Relaxed structures: amorphous Si68Ca32 oxynitride with 23% N

A learned potential made each cell by melting and quenching, and DFT then relaxed it at 0 K.

A cell of the glass, with its volume free (Ca13N14O46Si27), relaxed in r2SCAN+rVV10:
100
Lattice="10.9429 0 0 0 10.9429 0 0 0 10.9429" pbc="T T T"
N 5.173 2.574 0.002
O 8.662 8.609 0.088
O 2.91 0.998 0.182
Si 1.838 2.251 0.191
Si 4.093 3.88 0.209
Si 4.536 0.981 0.263
Si 6.885 2.771 0.431
O 7.324 1.175 0.722
O 9.825 4.198 0.841
O 2.847 6.643 1.138
O 7.923 6.079 1.174
Ca 0.755 5.679 1.283
Ca 10.009 2.017 1.499
O 1.21 9.513 1.544
O 6.891 9.733 1.54
Si 8.449 9.163 1.582
N 1.362 2.714 1.731
Si 8.529 4.584 1.691
O 4.979 0.527 1.784
O 3.823 3.951 1.834
Ca 3.334 8.939 1.845
N 7.234 3.55 1.85
Si 6.62 0.331 1.98
N 9.627 10.293 2.036
Si 0.151 9.697 2.698
Si 2.542 3.357 2.753
Si 7.927 6.562 2.771
O 8.355 8.087 2.836
N 8.97 5.284 3.246
Ca 5.53 3.254 3.441
O 6.475 6.278 3.397
N 7.141 0.815 3.462
O 1.805 4.704 3.524
O 0.053 8.298 3.608
O 0.471 0.027 3.729
O 9.616 2.681 3.806
O 3.276 2.609 3.962
O 4.596 7.933 4.026
N 2.796 9.782 4.135
Ca 9.307 0.493 4.283
Si 8.904 4.035 4.418
O 4.247 5.344 4.351
Si 5.319 6.57 4.442
Si 2.634 5.467 4.796
O 7.285 3.941 4.905
N 2.231 7.127 4.915
Si 1.613 10.631 4.919
Si 6.562 0.495 4.971
Si 0.689 7.886 5.073
Si 3.376 8.506 5.05
O 5.523 10.24 5.101
Ca 0.827 3.069 5.278
O 5.944 1.913 5.542
O 1.71 1.061 5.734
N 9.817 4.359 5.803
O 10.734 6.872 5.934
N 0.775 9.425 5.9
O 7.853 0.078 5.981
O 5.776 6.563 6.003
O 2.469 4.54 6.107
Si 6.746 3.213 6.324
Ca 3.678 2.09 6.372
O 8.295 6.733 6.432
Si 5.196 9.713 6.643
Si 9.687 5.879 6.673
N 3.87 8.707 6.667
O 5.415 3.753 7.081
Si 6.885 7.2 7.068
N 6.694 8.906 7.155
N 8.017 2.747 7.263
O 9.423 9.305 7.255
Si 7.981 10.034 7.344
O 5.003 0.18 7.449
Si 9.468 3.574 7.402
Si 0.088 9.441 7.427
O 10.741 2.46 7.649
Ca 4.329 5.64 7.754
N 9.695 5.091 8.175
O 2.345 1.605 8.277
O 0.628 8.159 8.26
O 0.341 10.808 8.355
Si 0.778 1.478 8.523
O 6.521 6.561 8.498
Ca 6.532 1.57 8.774
Ca 3.239 10.43 8.751
O 7.818 10.738 8.757
O 2.853 6.685 9.378
Si 1.523 7.683 9.58
Ca 8.152 5.498 9.782
O 7.577 3.298 10.046
O 2.118 9.092 10.075
Ca 6.564 9.081 10.055
O 5.089 10.902 10.125
O 0.552 1.756 10.196
O 2.65 3.53 10.459
O 4.633 5.274 10.533
O 0.417 7.113 10.592
Ca 10.783 9.498 10.699
Si 3.815 6.728 10.806
O 4.799 7.97 10.903

A cell of the glass, with its volume free (Ca13N14O48Si28), relaxed in r2SCAN+rVV10:
103
Lattice="10.9831 0 0 0 10.9831 0 0 0 10.9831" pbc="T T T"
Si 10.01 4.29 0.015
O 7.843 1.165 0.256
O 10.675 3.023 0.714
O 2.012 6.942 0.667
O 4.754 2.189 0.835
O 4.112 9.012 0.941
Si 7.971 6.262 0.997
O 9.235 5.173 1.202
Si 5.664 9.548 1.25
O 10.774 0.371 1.402
O 6.654 5.4 1.401
Si 10.019 9.929 1.41
Si 7.576 0.529 1.717
Ca 3.765 6.148 1.715
N 5.872 0.126 1.954
Ca 0.002 6.546 1.997
O 10.942 8.728 1.952
N 8.419 10.024 2.134
O 8.485 7.277 2.24
Si 4.855 1.48 2.343
O 6.197 8.459 2.327
Ca 2.034 9.263 2.304
O 3.362 0.829 2.697
Ca 0.308 2.266 2.666
O 7.828 1.644 2.891
Si 7.751 8.604 2.86
O 1.852 5.316 3.052
O 5.151 2.681 3.376
O 3.311 7.729 3.379
Ca 6.703 4.527 3.498
O 1.267 10.957 3.808
Si 2.65 0.776 4.192
O 8.696 3.585 4.197
Si 8.512 1.96 4.336
O 0.305 7.103 4.337
N 10.051 1.395 4.5
Si 1.187 5.671 4.487
O 7.563 8.334 4.466
N 10.054 9.502 4.596
O 8.443 5.831 4.731
Si 10.801 10.924 4.732
O 2.256 2.209 4.759
N 4.998 5.96 4.769
Si 3.753 7.093 4.767
N 0.112 4.533 5.01
O 3.589 10.777 5.066
Ca 3.892 3.623 5.23
Si 9.446 4.586 5.334
Si 10.613 8.199 5.363
O 2.445 6.216 5.481
Si 8.044 7.201 5.494
O 7.452 1.846 5.578
O 4.068 8.294 5.912
O 6.269 4.24 6.004
O 0.547 0.181 6.26
Si 5.651 5.775 6.343
O 9.42 7.504 6.312
Si 3.941 9.873 6.368
Ca 0.121 2.508 6.463
O 5.096 2.101 6.609
O 6.918 6.86 6.619
O 0.702 8.507 6.573
Si 6.619 2.757 6.669
N 9.248 4.197 6.949
Si 1.005 9.982 7.234
O 2.593 9.788 7.317
N 5.137 10.46 7.374
Ca 2.51 7.374 7.638
N 4.72 6.06 7.704
Si 4.618 1.022 7.753
O 2.996 1.308 7.841
O 3.378 3.808 7.996
N 7.125 2.807 8.228
O 9.471 1.717 8.331
Si 8.782 3.225 8.279
Ca 5.815 8.25 8.403
O 0.876 2.799 8.511
Si 2.423 2.643 8.622
Ca 9.394 6.25 8.567
O 7.899 9.136 8.719
O 0.356 10.212 8.696
Si 3.985 5.098 8.874
Ca 7.611 0.492 8.994
O 5.147 1.516 9.273
O 2.508 5.791 9.27
N 0.512 7.541 9.3
O 3.738 8.464 9.362
N 8.969 4.127 9.72
Si 0.246 9.067 9.919
Ca 10.729 1.365 10.188
O 2.762 2.407 10.21
O 4.744 4.748 10.22
Si 1.368 6.437 10.258
Si 8.145 8.73 10.264
Si 4.076 1.523 10.513
Ca 6.64 3.586 10.498
N 8.057 7.071 10.505
Si 3.255 9.409 10.523
O 3.651 10.978 10.58
O 0.275 5.317 10.685
N 9.714 9.492 10.701
O 1.629 9.516 10.818
O 6.641 9.431 10.888

A cell of the glass, with its volume free (Ca13N14O46Si27), relaxed in r2SCAN+rVV10:
100
Lattice="11.2164 0 0 0 11.2164 0 0 0 11.2164" pbc="T T T"
O 3.53 2.271 0.061
O 5.332 5.282 0.22
Si 7.467 8.109 0.422
O 1.192 0.53 0.519
O 10.587 2.321 0.522
O 6.669 9.574 0.497
Si 1.907 10.282 0.488
Si 6.769 2.05 0.563
O 8.141 1.179 0.676
O 9.01 8.201 0.794
N 5.574 0.796 0.901
O 2.791 5.067 0.947
O 0.077 4.812 0.964
Si 2.409 6.606 1.01
N 3.934 7.502 1.209
Si 0.029 1.171 1.449
Si 5.226 6.329 1.44
O 6.708 7.136 1.528
O 6.685 3.205 1.653
Si 6.098 10.594 1.663
Ca 4.337 3.582 1.836
N 2.1 9.412 1.883
N 10.122 11.208 2.116
Si 8.585 0.736 2.153
N 1.306 6.798 2.335
Si 3.666 8.778 2.369
O 4.954 9.749 2.427
Si 0.132 5.496 2.469
O 5.118 5.581 2.889
N 7.289 11.018 2.867
N 0.539 1.667 3
Ca 7.655 4.943 2.958
N 9.849 5.991 2.958
Ca 9.553 8.355 2.994
O 9.031 1.902 3.238
Si 1.483 8.34 3.203
O 0.789 4.332 3.533
Si 10.364 0.916 3.677
N 3.086 2.78 3.657
Si 1.435 2.833 3.839
O 5.012 0.774 3.854
N 3.091 8.296 3.895
O 0.189 8.753 3.982
Si 6.529 0.371 4.311
Si 3.893 1.685 4.611
Ca 3.309 6.045 4.647
O 10.121 0.227 5.046
O 7.181 1.685 5.033
Ca 10.438 5.182 5.134
O 8.122 5.386 5.125
O 2.866 0.562 5.382
O 0.995 2.417 5.414
O 6.368 10.51 5.538
N 4.741 2.448 5.89
O 1.187 6.017 5.854
Ca 3.875 9.439 5.855
Si 6.381 2.3 6.321
Si 1.686 1.244 6.356
O 3.03 4.368 6.538
O 3.732 7.322 6.574
Si 7.931 4.995 6.658
O 6.913 3.739 6.79
Ca 9.724 0.451 7.134
O 9.383 4.359 7.123
Si 1.655 5.13 7.081
O 0.804 0.255 7.221
Si 3.823 3.084 7.182
Si 6.592 10.659 7.229
O 2.58 2.029 7.53
N 6.557 1.184 7.626
O 0.54 4.151 7.65
O 8.059 10.076 7.603
O 7.574 6.176 7.677
O 5.348 9.794 7.76
Si 3.357 7.121 8.11
O 10.294 2.156 8.431
Si 10.309 3.774 8.382
O 2.296 5.879 8.396
Ca 8.635 8.026 8.37
N 4.77 3.316 8.54
O 2.436 8.409 8.664
Si 5.703 1.955 8.96
O 4.569 6.937 9.129
O 10.893 7.841 9.166
Ca 1.059 1.317 9.316
Ca 6.253 5.451 9.413
O 4.822 0.696 9.555
Si 1.151 8.218 9.679
Ca 5.03 9.03 9.832
N 10.006 4.494 9.888
Ca 3.167 4.28 10.149
O 7.208 7.631 10.118
O 6.642 2.499 10.207
O 1.201 3.306 10.219
O 1.09 9.67 10.435
O 1.555 7.123 10.869
Si 11.06 3.711 10.97
Ca 10.278 6.554 11.03
Si 4.237 0.877 11.079
O 3.425 10.646 11.155

A cell of the glass, with its volume free (Ca13N14O48Si28), relaxed in r2SCAN+rVV10:
103
Lattice="11.1586 0 0 0 11.1586 0 0 0 11.1586" pbc="T T T"
O 10.068 7.923 0.022
O 3.992 8.098 0.153
Si 7.413 10.73 0.213
O 1.395 8.453 0.27
O 3.031 10.599 0.389
O 1.214 2.143 0.785
Si 2.856 9.055 0.753
N 6.088 0.325 0.983
O 9.696 3.061 1.072
O 5.49 6.12 1.133
O 7.871 7.119 1.207
O 10.711 10.288 1.185
O 10.043 5.704 1.422
Si 9.472 7.256 1.422
Ca 6.2 2.694 1.563
N 8.048 10.037 1.641
Si 9.248 4.348 1.946
N 7.614 4.502 1.932
Si 6.9 6.017 1.917
Ca 2.728 0.834 2.128
Si 6.494 10.448 2.307
O 2.865 8.862 2.392
Si 9.582 9.812 2.367
Ca 10.901 2.004 2.578
O 5.583 9.114 2.575
N 9.912 8.197 2.75
O 4.58 1.964 3.049
Si 4.184 9.026 3.442
O 10.085 4.09 3.481
O 6.594 6.414 3.46
O 1.052 0.572 3.616
N 9.625 10.957 3.725
N 6.64 0.216 3.769
O 4.021 10.674 3.763
Si 5.011 0.8 4.064
Ca 1.622 7.553 4.135
Si 8.146 0.156 4.611
N 3.901 7.893 4.564
Si 0.108 10.884 4.635
O 7.047 3.961 4.728
Si 6.836 5.684 4.884
O 0.46 9.328 4.876
Si 10.42 4.476 5.029
Ca 9.399 8.105 5.102
O 8.216 1.582 5.384
O 10.721 6.031 5.437
N 2.879 5.526 5.463
O 4.606 1.253 5.58
O 0.676 3.8 5.562
O 8.18 6.257 5.553
Si 4.148 6.684 5.719
O 8.073 10.054 5.688
Si 7.847 3.097 5.85
N 5.57 5.807 5.93
O 9.374 3.699 6.01
O 11.086 0.41 6.091
Ca 4.724 3.673 6.198
Si 1.873 4.673 6.423
O 3.501 10.042 6.712
Si 4.413 0.246 6.912
O 10.623 7.939 7.104
O 5.974 10.95 7.067
Ca 10.885 2.249 7.242
O 6.981 3.152 7.189
Si 10.747 6.365 7.16
O 3.992 7.41 7.21
Si 7.352 10.093 7.188
O 2.54 3.41 7.271
O 1.056 5.64 7.521
Ca 0.504 9.808 7.591
Ca 7.4 6.21 7.782
N 7.157 8.586 7.835
Si 3.519 8.807 7.826
O 8.373 11.115 7.993
N 3.771 1.127 8.134
O 9.711 5.648 8.114
O 5.039 3.955 8.455
O 2.115 8.585 8.541
Si 2.646 2.257 8.551
O 4.665 9.312 8.922
O 9.427 2.187 8.972
Si 6.519 3.382 8.988
Si 8.247 1.122 9.095
N 1.055 2.01 9.135
O 6.751 1.737 9.242
Si 6.186 8.686 9.177
O 7.596 4.5 9.31
Ca 1.746 6.503 9.718
O 11.063 10.033 9.786
O 6.026 7.238 9.903
Si 4.331 4.133 9.986
Ca 9.665 4.378 10.02
N 3.141 2.953 10.086
Ca 4.643 0.281 10.167
O 6.735 9.81 10.226
N 3.785 5.66 10.273
O 0.792 4.482 10.481
O 8.534 0.453 10.59
Ca 10.798 0.934 10.597
Si 1.487 3.028 10.552
O 5.68 3.474 10.672
Si 4.831 6.743 10.951
Si 11.102 9.181 11.118

A cell of the glass, with its volume free (Ca13N14O46Si27), relaxed in r2SCAN+rVV10:
100
Lattice="10.9791 0 0 0 10.9791 0 0 0 10.9791" pbc="T T T"
Si 6.612 6.431 0.026
N 3.341 9.797 0.152
O 0.201 10.751 0.157
Si 3.093 6.039 0.268
Si 9.886 0.66 0.409
Si 9.086 7.975 0.369
O 2.229 4.683 0.585
O 10.548 7.428 0.638
Si 2.763 3.087 0.691
O 5.816 7.676 0.733
O 1.314 2.347 0.796
O 7.611 2.774 0.758
O 6.358 5.099 0.822
O 8.609 10.875 1.169
Ca 1.134 8.904 1.293
O 10.641 4.327 1.582
Ca 8.47 4.782 1.647
O 5.23 0.42 1.661
O 10.003 1.728 1.693
O 3.871 6.28 1.7
Si 3.945 10.18 1.719
O 8.384 8.428 1.774
Si 0.176 2.856 1.851
N 3.883 2.967 1.972
Si 5.002 7.414 2.149
Ca 7.294 1.334 2.426
Si 8.917 9.825 2.379
Si 4.216 1.445 2.618
N 3.021 0.263 2.75
N 4.265 8.792 2.803
O 10.414 9.67 2.865
O 5.931 6.595 3.205
O 0.801 2.53 3.317
Ca 3.732 4.816 3.535
O 7.964 10.436 3.582
O 8.457 5.706 3.664
O 1.651 8.627 3.688
O 5.325 1.646 3.949
Ca 1.048 10.972 3.899
Si 7.224 6.549 4.19
Ca 10.293 7.403 4.335
O 7.818 8.051 4.303
Si 3.158 8.357 4.27
O 3.43 6.787 4.564
O 7.791 2.455 4.67
Si 0.854 3.168 4.821
O 1.757 4.468 4.855
N 5.446 4.154 4.987
Si 7.822 9.519 4.956
Si 6.102 2.623 5.111
O 10.273 3.352 5.279
O 9.851 0.804 5.403
O 1.571 1.902 5.583
O 9.365 9.331 5.581
Si 9.129 2.266 5.679
O 6.704 6.383 5.756
N 3.428 9.158 5.836
O 6.556 9.943 5.783
Ca 4.562 0.273 5.955
Si 5.822 5.076 6.324
O 9.966 6.484 6.363
N 0.906 10.405 6.379
Si 10.175 10.486 6.403
Ca 2.499 5.778 6.47
N 5.994 1.939 6.64
O 1.248 7.78 6.676
Ca 5.647 8.237 6.915
Si 2.091 9.218 6.899
Si 1.484 1.03 6.996
N 8.743 2.248 7.348
O 7.004 4.338 7.269
N 4.672 5.804 7.33
O 2.97 0.731 7.502
Si 0.05 6.953 7.47
Si 7.095 2.686 7.626
O 7.723 8.273 7.932
N 9.453 10.557 7.943
Ca 8.38 5.971 8.095
N 0.441 1.567 8.156
O 0.773 5.754 8.243
Si 9.807 1.259 8.414
O 10.226 7.918 8.523
Si 8.969 9.031 8.596
O 2.315 9.286 8.58
Si 4.792 6.29 8.898
O 4.363 7.882 9.046
O 6.955 2.668 9.268
O 6.361 6.289 9.388
Ca 2.096 0.672 9.849
Si 3.085 8.594 9.928
N 9.308 1.52 10.032
O 9.01 4.307 9.956
O 4.13 5.421 10.107
O 8.814 9.113 10.225
O 3.413 2.519 10.328
Si 8.314 2.889 10.265
Ca 0.193 5.491 10.48
N 2.24 7.311 10.662
Ca 5.447 3.272 10.899
O 8.227 6.649 10.964

A cell of the glass, with its volume free (Ca13N14O48Si28), relaxed in r2SCAN+rVV10:
103
Lattice="11.1719 0 0 0 11.1719 0 0 0 11.1719" pbc="T T T"
N 3.108 8.386 0.011
Si 3.846 6.772 0.072
Si 7.756 10.365 0.362
Si 10.347 9.322 0.694
Ca 9.609 1.765 0.753
O 4.713 10.286 0.874
Si 5.469 0.503 1.093
O 8.985 9.885 1.343
Si 3.48 9.376 1.381
Ca 10.89 4.756 1.51
O 3.606 5.975 1.465
O 7.199 7.244 1.589
O 2.341 10.584 1.579
O 6.904 11.1 1.628
Ca 2.504 2.119 1.983
O 0.103 9.387 2.019
O 1.828 4.213 2.271
O 9.756 6.477 2.317
O 4.837 1.262 2.375
O 9.456 3.192 2.536
Si 2.593 5.575 2.706
Si 1.149 10.477 2.69
Si 8.218 6.627 2.751
N 3.925 8.639 2.806
Ca 6.269 9.059 2.89
O 0.734 0.823 2.983
O 7.649 5.153 3.155
N 1.636 6.869 3.212
O 6.887 2.695 3.281
Si 8.2 3.655 3.433
Si 5.574 1.86 3.773
Ca 10.66 7.9 3.829
Si 2.637 8.145 3.777
N 8.126 7.849 3.893
O 1.603 9.536 3.946
O 4.241 2.794 4.059
O 3.426 5.2 4.142
O 8.689 3.581 5.043
N 5.925 0.932 5.068
Ca 0.055 1.728 5.083
Si 4.12 4.057 5.061
O 2.921 7.877 5.342
O 6.541 9.405 5.281
O 0.085 4.133 5.429
Si 7.634 8.09 5.439
O 5.609 4.465 5.539
Ca 1.637 5.901 5.638
O 10.707 10.612 5.555
Si 9.787 4.401 6.038
O 9.418 6.003 5.996
O 6.589 6.98 6.039
Si 6.676 10.953 5.951
O 0.141 7.685 6.088
O 3.171 3.683 6.338
Ca 1.444 9.555 6.321
O 1.733 1.488 6.439
N 8.205 0.133 6.54
Ca 4.671 8.318 6.532
N 8.838 8.612 6.558
O 3.461 10.303 6.573
Si 9.507 10.263 6.55
Ca 7.244 2.658 6.666
Si 5.978 5.585 6.763
Si 9.966 7.289 6.926
Si 2.674 2.422 7.307
O 5.82 10.655 7.416
O 9.676 3.776 7.527
O 7.108 4.81 7.533
N 4.598 6.106 7.458
Si 4.225 11.081 7.695
O 1.881 5.964 7.818
N 3.992 1.588 8.116
O 10.199 10.247 8.155
Si 3.301 6.371 8.418
N 10.094 6.901 8.515
O 3.393 8.072 8.52
O 1.843 3.077 8.65
Ca 0.267 4.833 8.728
Ca 7.686 10.167 8.712
O 7.059 2.26 8.756
O 0.707 0.874 9.149
O 1.4 9.507 9.118
Ca 8.177 4.344 9.337
Si 0.162 10.544 9.283
N 3.882 10.593 9.355
Si 2.961 9.173 9.629
Si 4.091 1.091 9.813
Si 1.377 2.124 9.926
O 3.24 5.907 10.01
Si 9.681 6.76 10.096
Si 7.154 1.788 10.267
O 8.023 6.583 10.324
N 8.16 0.422 10.486
O 10.235 5.312 10.594
O 2.797 1.68 10.687
N 7.088 9.082 10.729
N 5.48 1.375 10.804
O 10.839 10.475 10.832
O 5.438 6.883 10.932
O 0.423 2.748 11.04
O 7.87 2.954 11.14
O 10.247 7.943 11.091
Si 6.926 7.485 11.152
